Relaxed crystal structures

Li3Hf2V3O10 (P-1), relaxed in r2SCAN+U:
{"group": "P-1", "cell": {"a": 5.15, "b": 5.308, "c": 8.079, "alpha": 74.85, "beta": 75.48, "gamma": 76.15}, "sites": [["Li", "1a", 0, 0, 0], ["Li", "2i", 0.4519, 0.6871, 0.1272], ["Hf", "2i", 0.0075, 0.3762, 0.1983], ["V", "1h", 0.5, 0.5, 0.5], ["V", "2i", 0.0331, 0.1973, 0.5993], ["O", "2i", 0.1616, -0.0064, 0.186], ["O", "2i", 0.2114, 0.8166, 0.5544], ["O", "2i", 0.2239, 0.5931, 0.984], ["O", "2i", 0.2264, 0.4413, 0.3663], ["O", "2i", 0.2816, 0.3042, 0.7126]]}
